Relaxed surfaces of MgGeN2 (I-42d)

Miller indices refer to the conventional cell with roughly a = 4.7 Å, c = 8.6 Å. A slab's termination, or an adsorbate's site, needn't be the most stable one. Unless it was free, the lattice is the bulk crystal's, which may come from another functional.

A (110) slab (8 Ge, 8 Mg and 16 N atoms), relaxed in r2SCAN:
32
Lattice="5.4104 0 0 -1.3605 5.2365 0 0 0 26.1625" pbc="T T F"
N -0.55 4.504 7.142
Mg 2.646 0.029 7.329
N 2.998 2.023 7.451
Ge 4.608 2.835 7.542
N 0.276 2.028 8.807
Mg 5.399 0.013 8.894
Ge 2.043 2.604 8.939
N 2.126 4.46 9.065
N 2.798 1.844 10.483
Mg -0.673 2.598 10.623
Ge 1.349 5.218 10.593
N -0.435 4.667 10.711
N 2.275 4.661 12.119
Ge 4.056 5.211 12.243
Mg 2.031 2.597 12.262
N 0.095 1.836 12.392
N -0.585 4.454 13.771
Ge 4.736 2.593 13.919
Mg 1.35 5.215 13.901
N 2.955 2.042 14.044
N 0.245 2.049 15.452
Mg -1.353 5.217 15.539
Ge 2.029 2.599 15.569
N 2.118 4.463 15.68
N 2.806 1.842 17.097
Ge 1.362 5.222 17.223
Mg 4.719 2.631 17.269
N -0.404 4.646 17.355
Ge 5.288 0.216 18.621
N 2.318 4.641 18.711
Mg 1.966 2.647 18.833
N 0.13 1.886 19.02

A (102) slab (14 Ge, 14 Mg and 28 N atoms), relaxed in r2SCAN:
56
Lattice="4.681 0 0 0 12.6851 0 0 0 24.0417" pbc="T T F"
N 3.606 1.659 7.144
N 3.346 11.034 7.247
N 3.749 4.692 7.279
Mg 4.548 9.479 7.326
Mg 4.547 12.589 7.308
N 3.547 7.725 7.408
Ge 4.503 3.063 7.558
Ge 4.512 6.256 7.61
Mg 2.36 1.385 8.779
N 1.231 6.305 8.75
Ge 2.342 7.825 8.829
N 1.339 9.357 8.799
Ge 2.394 10.956 8.763
N 1.061 3.035 8.921
Mg 2.35 4.59 8.859
N 1.178 12.392 8.945
N 3.496 10.953 10.334
N 3.706 1.301 10.434
N 3.346 7.642 10.414
Mg 0.008 9.268 10.409
Ge 0.013 12.381 10.421
Ge 0.026 2.856 10.499
Mg 0.023 6.064 10.504
N 3.55 4.335 10.579
N 1.195 2.879 11.943
Mg 2.356 1.132 12.016
Ge 2.372 4.316 12.037
N 1.401 5.917 12.021
Ge 2.372 7.518 12.005
Mg 2.356 10.703 12.026
N 0.989 12.26 12.021
N 1.195 8.956 12.099
Mg 0.023 5.771 13.537
N 3.55 7.5 13.463
Ge 0.026 8.979 13.543
Mg 0.008 2.567 13.632
N 3.346 4.193 13.628
N 3.706 10.534 13.608
Ge 0.013 12.139 13.62
N 3.496 0.882 13.708
N 1.061 8.8 15.121
N 1.178 12.128 15.097
N 1.339 2.478 15.243
Ge 2.342 4.01 15.213
Mg 2.35 7.245 15.183
Ge 2.394 0.879 15.279
N 1.231 5.53 15.292
Mg 2.36 10.45 15.262
Ge 4.512 5.579 16.432
Ge 4.503 8.772 16.483
N 3.547 4.11 16.634
Mg 4.548 2.356 16.716
Mg 4.547 11.931 16.734
N 3.346 0.801 16.795
N 3.749 7.143 16.763
N 3.606 10.176 16.898

A (111) slab (28 Ge, 28 Mg and 56 N atoms), relaxed in r2SCAN with the first 40 atoms held:
112
Lattice="6.6199 0 0 0 18.3545 0 0 0 25.1251" pbc="T T F"
N 3.181 4.346 10.753
N 6.491 13.524 10.753
Ge 1.655 5.391 11.019
Mg 4.965 5.391 11.019
Mg 1.655 14.568 11.019
Ge 4.965 14.568 11.019
N 4.836 1.846 11.285
N 1.526 11.024 11.285
N 1.784 1.754 11.525
N 5.094 10.931 11.525
Mg 0 2.798 11.791
Ge 3.31 2.798 11.791
Ge 0 11.975 11.791
Mg 3.31 11.975 11.791
N 3.439 8.431 12.056
N 0.129 17.608 12.056
N 6.491 8.338 12.297
N 3.181 17.515 12.297
Ge 1.655 0.205 12.563
Mg 4.965 0.205 12.563
Mg 1.655 9.382 12.563
Ge 4.965 9.382 12.563
N 1.526 5.838 12.828
N 4.836 15.015 12.828
N 5.094 5.745 13.069
N 1.784 14.922 13.069
Ge 0 6.79 13.334
Mg 3.31 6.79 13.334
Mg 0 15.967 13.334
Ge 3.31 15.967 13.334
N 3.439 3.245 13.6
N 0.129 12.423 13.6
N 6.491 3.152 13.84
N 3.181 12.33 13.84
Mg 1.655 4.197 14.106
Ge 4.965 4.197 14.106
Ge 1.655 13.374 14.106
Mg 4.965 13.374 14.106
N 1.526 0.653 14.372
N 4.836 9.83 14.372
N 0.255 14.787 7.159
Mg -0.001 1.772 7.404
N 3.38 5.704 7.428
Mg 0.25 12.792 7.721
N 6.51 5.599 7.774
N 3.211 14.791 7.827
Mg 1.675 6.564 7.987
Mg 5.143 14.885 8.006
Ge 4.725 17.652 7.95
Ge 4.86 6.258 8.14
Ge 1.583 15.398 8.051
N 1.433 2.894 8.188
N 5.142 2.883 8.344
Mg 3.246 3.862 8.26
N 1.921 12.073 8.446
N 4.998 12.577 8.366
Ge 0.066 4.035 8.727
Ge 3.322 13.142 8.753
N 3.56 0.332 8.978
N 6.373 0.31 9.036
N 0.145 9.703 9.045
N 3.238 9.54 9.238
Mg 4.99 10.648 9.259
Ge 1.702 10.536 9.416
Mg 1.776 1.323 9.452
Ge 4.916 1.492 9.526
N 1.518 16.267 9.718
N 4.857 7.067 9.788
N 5.113 16.15 9.896
N 1.778 6.957 10.028
Mg 0.009 8.049 10.178
Ge 3.309 8.032 10.218
Ge 0.011 17.154 10.235
Mg 3.293 17.059 10.288
N 0.117 4.431 10.563
N 3.416 13.674 10.594
N 5.074 0.565 14.594
N 1.77 9.765 14.647
Mg 6.606 10.775 14.841
Mg 3.276 1.635 14.901
Ge 6.616 1.601 14.885
Ge 3.332 10.795 14.864
N 3.435 16.429 15.128
N 0.122 7.283 15.247
Ge 1.735 8.122 15.363
N 6.473 16.285 15.385
N 3.229 7.185 15.487
Mg 1.625 17.314 15.618
Ge 4.98 17.351 15.626
Mg 4.96 8.294 15.705
N 4.867 4.651 15.918
N 1.537 13.826 15.953
N 1.822 4.528 16.171
Mg 0.06 5.482 16.259
N 4.999 13.771 16.271
Mg 3.263 14.855 16.388
Ge 0.015 14.825 16.639
N 0.114 2.005 16.706
N 3.422 11.183 16.688
Ge 3.344 5.571 16.753
N 6.489 11.093 16.889
Ge 5.02 12.036 16.85
N 3.206 1.991 17.043
Mg 4.973 2.956 17.043
Mg 1.609 12.052 17.002
N 4.839 17.785 17.436
Ge 1.576 3.066 17.466
Ge 3.234 0.246 17.604
N 1.782 17.64 17.652
Mg 0.042 0.23 17.782
N 5.071 8.522 17.988
N 5.096 8.668 19.072

A (001) slab (6 Ge, 6 Mg and 12 N atoms), relaxed in r2SCAN with the first 8 atoms held:
24
Lattice="4.681 0 0 0 4.681 0 0 0 26.0894" pbc="T T F"
Ge 0 0 11.44
Mg 2.34 2.34 11.44
N 0.988 1.17 12.51
N 3.693 3.511 12.51
Mg 2.34 0 13.58
Ge 0 2.34 13.58
N 3.511 1.352 14.65
N 1.17 3.328 14.65
Ge 2.34 2.34 7.023
Mg 0 0 7.176
N 1.348 1.159 8.211
N 3.333 3.522 8.211
Ge 2.34 0 9.304
Mg 0 2.34 9.287
N 3.51 0.995 10.371
N 1.171 3.686 10.371
Mg 0 0 15.73
Ge 2.34 2.34 15.719
N 1.348 1.181 16.809
N 3.333 3.5 16.809
Mg 0 2.34 17.845
Ge 2.34 0 17.998
N 4.357 0.44 22.005
N 0.324 4.241 22.005
